Relaxed structures from a DFT study of Cu on Fe's site in Fe (Im-3m)

They can include metastable forms and reference structures, such as a clean host or a free molecule. Learned potentials proposed many of the starting structures, and made any amorphous part.

A periodic cell (CuFe127, net moment 284.4 μB), relaxed in RPBE:
128
Lattice="0 11.4422 0 11.4422 0 0 0 0 -11.4422" pbc="T T T"
Fe 0 0 -11.438
Fe 1.444 1.444 -10.026
Fe 4.29 1.43 -10.012
Fe 7.153 1.43 -10.012
Fe 9.998 1.444 -10.026
Fe 1.43 4.29 -10.012
Fe 4.293 4.293 -10.013
Fe 7.149 4.293 -10.013
Fe 10.012 4.29 -10.012
Fe 4.293 7.149 -10.013
Fe 7.149 7.149 -10.013
Fe 1.43 7.153 -10.012
Fe 10.012 7.153 -10.012
Fe 1.444 9.998 -10.026
Fe 4.29 10.012 -10.012
Fe 7.153 10.012 -10.012
Fe 9.998 9.998 -10.026
Cu 0 0 -8.582
Fe 2.856 0 -8.582
Fe 5.721 0 -8.582
Fe 8.586 0 -8.582
Fe 0 2.856 -8.582
Fe 2.863 2.863 -8.582
Fe 5.721 2.863 -8.582
Fe 8.579 2.863 -8.582
Fe 0 5.721 -8.582
Fe 2.863 5.721 -8.582
Fe 5.721 5.721 -8.582
Fe 8.58 5.721 -8.582
Fe 0 8.586 -8.582
Fe 2.863 8.579 -8.582
Fe 5.721 8.58 -8.582
Fe 8.579 8.579 -8.582
Fe 4.29 1.43 -7.151
Fe 7.153 1.43 -7.151
Fe 1.43 4.29 -7.151
Fe 4.293 4.293 -7.15
Fe 7.149 4.293 -7.15
Fe 10.012 4.29 -7.151
Fe 4.293 7.149 -7.15
Fe 7.149 7.149 -7.15
Fe 1.43 7.153 -7.151
Fe 10.012 7.153 -7.151
Fe 4.29 10.012 -7.151
Fe 7.153 10.012 -7.151
Fe 1.444 1.444 -7.138
Fe 9.998 1.444 -7.138
Fe 1.444 9.998 -7.138
Fe 9.998 9.998 -7.138
Fe 0 0 -5.725
Fe 2.863 0 -5.718
Fe 5.721 0 -5.719
Fe 8.579 0 -5.718
Fe 0 2.863 -5.718
Fe 2.871 2.871 -5.71
Fe 5.721 2.864 -5.718
Fe 8.571 2.871 -5.71
Fe 0 5.721 -5.719
Fe 2.864 5.721 -5.718
Fe 5.721 5.721 -5.721
Fe 8.578 5.721 -5.718
Fe 0 8.579 -5.718
Fe 2.871 8.571 -5.71
Fe 5.721 8.578 -5.718
Fe 8.571 8.571 -5.71
Fe 1.43 1.43 -4.292
Fe 4.293 1.432 -4.288
Fe 7.149 1.432 -4.288
Fe 10.012 1.43 -4.292
Fe 1.432 4.293 -4.288
Fe 4.295 4.295 -4.287
Fe 7.147 4.295 -4.287
Fe 10.011 4.293 -4.288
Fe 1.432 7.149 -4.288
Fe 4.295 7.147 -4.287
Fe 7.147 7.147 -4.287
Fe 10.011 7.149 -4.288
Fe 1.43 10.012 -4.292
Fe 4.293 10.011 -4.288
Fe 7.149 10.011 -4.288
Fe 10.012 10.012 -4.292
Fe 0 0 -2.861
Fe 2.863 0 -2.861
Fe 5.721 0 -2.861
Fe 8.58 0 -2.861
Fe 0 2.863 -2.861
Fe 2.864 2.864 -2.861
Fe 5.721 2.861 -2.861
Fe 8.578 2.864 -2.861
Fe 0 5.721 -2.861
Fe 2.861 5.721 -2.861
Fe 5.721 5.721 -2.861
Fe 8.581 5.721 -2.861
Fe 0 8.58 -2.861
Fe 2.864 8.578 -2.861
Fe 5.721 8.581 -2.861
Fe 8.578 8.578 -2.861
Fe 1.43 1.43 -1.429
Fe 4.293 1.432 -1.433
Fe 7.149 1.432 -1.433
Fe 10.012 1.43 -1.429
Fe 1.432 4.293 -1.433
Fe 4.295 4.295 -1.435
Fe 7.147 4.295 -1.435
Fe 10.011 4.293 -1.433
Fe 1.432 7.149 -1.433
Fe 4.295 7.147 -1.435
Fe 7.147 7.147 -1.435
Fe 10.011 7.149 -1.433
Fe 1.43 10.012 -1.429
Fe 4.293 10.011 -1.433
Fe 7.149 10.011 -1.433
Fe 10.012 10.012 -1.429
Fe 2.863 0 -0.003
Fe 5.721 0 -0.002
Fe 8.579 0 -0.003
Fe 0 2.863 -0.003
Fe 2.871 2.871 -0.011
Fe 5.721 2.864 -0.004
Fe 8.571 2.871 -0.011
Fe 0 5.721 -0.002
Fe 2.864 5.721 -0.004
Fe 5.721 5.721 -0.001
Fe 8.578 5.721 -0.004
Fe 0 8.579 -0.003
Fe 2.871 8.571 -0.011
Fe 5.721 8.578 -0.004
Fe 8.571 8.571 -0.011

A periodic cell (CuFe127, net moment 265.7 μB), relaxed in PBEsol:
128
Lattice="0 11.1466 0 11.1466 0 0 0 0 -11.1466" pbc="T T T"
Fe 0 0 -11.129
Fe 1.407 1.407 -9.767
Fe 4.18 1.393 -9.753
Fe 6.967 1.393 -9.753
Fe 9.739 1.407 -9.767
Fe 1.393 4.18 -9.753
Fe 4.181 4.181 -9.753
Fe 6.966 4.181 -9.753
Fe 9.753 4.18 -9.753
Fe 1.393 6.967 -9.753
Fe 4.181 6.966 -9.753
Fe 6.966 6.966 -9.753
Fe 9.753 6.967 -9.753
Fe 1.407 9.739 -9.767
Fe 9.739 9.739 -9.767
Fe 4.18 9.753 -9.753
Fe 6.967 9.753 -9.753
Cu 0 0 -8.36
Fe 2.769 0 -8.36
Fe 5.573 0 -8.36
Fe 8.378 0 -8.36
Fe 0 2.769 -8.36
Fe 2.788 2.788 -8.36
Fe 5.573 2.786 -8.36
Fe 8.359 2.788 -8.36
Fe 0 5.573 -8.36
Fe 2.786 5.573 -8.36
Fe 5.573 5.573 -8.36
Fe 8.36 5.573 -8.36
Fe 0 8.378 -8.36
Fe 2.788 8.359 -8.36
Fe 5.573 8.36 -8.36
Fe 8.359 8.359 -8.36
Fe 1.407 1.407 -6.953
Fe 4.18 1.393 -6.967
Fe 6.967 1.393 -6.967
Fe 9.739 1.407 -6.953
Fe 1.393 4.18 -6.967
Fe 4.181 4.181 -6.967
Fe 6.966 4.181 -6.967
Fe 9.753 4.18 -6.967
Fe 1.393 6.967 -6.967
Fe 4.181 6.966 -6.967
Fe 6.966 6.966 -6.967
Fe 9.753 6.967 -6.967
Fe 1.407 9.739 -6.953
Fe 9.739 9.739 -6.953
Fe 4.18 9.753 -6.967
Fe 6.967 9.753 -6.967
Fe 0 0 -5.591
Fe 2.788 0 -5.572
Fe 5.573 0 -5.574
Fe 8.359 0 -5.572
Fe 0 2.788 -5.572
Fe 2.793 2.793 -5.567
Fe 5.573 2.788 -5.572
Fe 8.353 2.793 -5.567
Fe 0 5.573 -5.574
Fe 2.788 5.573 -5.572
Fe 5.573 5.573 -5.574
Fe 8.359 5.573 -5.572
Fe 0 8.359 -5.572
Fe 2.793 8.353 -5.567
Fe 5.573 8.359 -5.572
Fe 8.353 8.353 -5.567
Fe 1.393 1.393 -4.18
Fe 4.181 1.393 -4.179
Fe 6.966 1.393 -4.179
Fe 9.753 1.393 -4.18
Fe 1.393 4.181 -4.179
Fe 4.181 4.181 -4.179
Fe 6.966 4.181 -4.179
Fe 9.753 4.181 -4.179
Fe 1.393 6.966 -4.179
Fe 4.181 6.966 -4.179
Fe 6.966 6.966 -4.179
Fe 9.753 6.966 -4.179
Fe 1.393 9.753 -4.18
Fe 4.181 9.753 -4.179
Fe 6.966 9.753 -4.179
Fe 9.753 9.753 -4.18
Fe 0 0 -2.787
Fe 2.786 0 -2.787
Fe 5.573 0 -2.787
Fe 8.36 0 -2.787
Fe 0 2.786 -2.787
Fe 2.788 2.788 -2.787
Fe 5.573 2.786 -2.787
Fe 8.359 2.788 -2.787
Fe 0 5.573 -2.787
Fe 2.786 5.573 -2.787
Fe 5.573 5.573 -2.787
Fe 8.361 5.573 -2.787
Fe 0 8.36 -2.787
Fe 2.788 8.359 -2.787
Fe 5.573 8.361 -2.787
Fe 8.359 8.359 -2.787
Fe 1.393 1.393 -1.393
Fe 4.181 1.393 -1.394
Fe 6.966 1.393 -1.394
Fe 9.753 1.393 -1.393
Fe 1.393 4.181 -1.394
Fe 4.181 4.181 -1.394
Fe 6.966 4.181 -1.394
Fe 9.753 4.181 -1.394
Fe 1.393 6.966 -1.394
Fe 4.181 6.966 -1.394
Fe 6.966 6.966 -1.394
Fe 9.753 6.966 -1.394
Fe 1.393 9.753 -1.393
Fe 4.181 9.753 -1.394
Fe 6.966 9.753 -1.394
Fe 9.753 9.753 -1.393
Fe 2.788 0 -0.001
Fe 5.573 0 0
Fe 8.359 0 -0.001
Fe 0 2.788 -0.001
Fe 2.793 2.793 -0.007
Fe 5.573 2.788 -0.001
Fe 8.353 2.793 -0.007
Fe 0 5.573 0
Fe 2.788 5.573 -0.001
Fe 5.573 5.573 0.001
Fe 8.359 5.573 -0.001
Fe 0 8.359 -0.001
Fe 2.793 8.353 -0.007
Fe 5.573 8.359 -0.001
Fe 8.353 8.353 -0.007
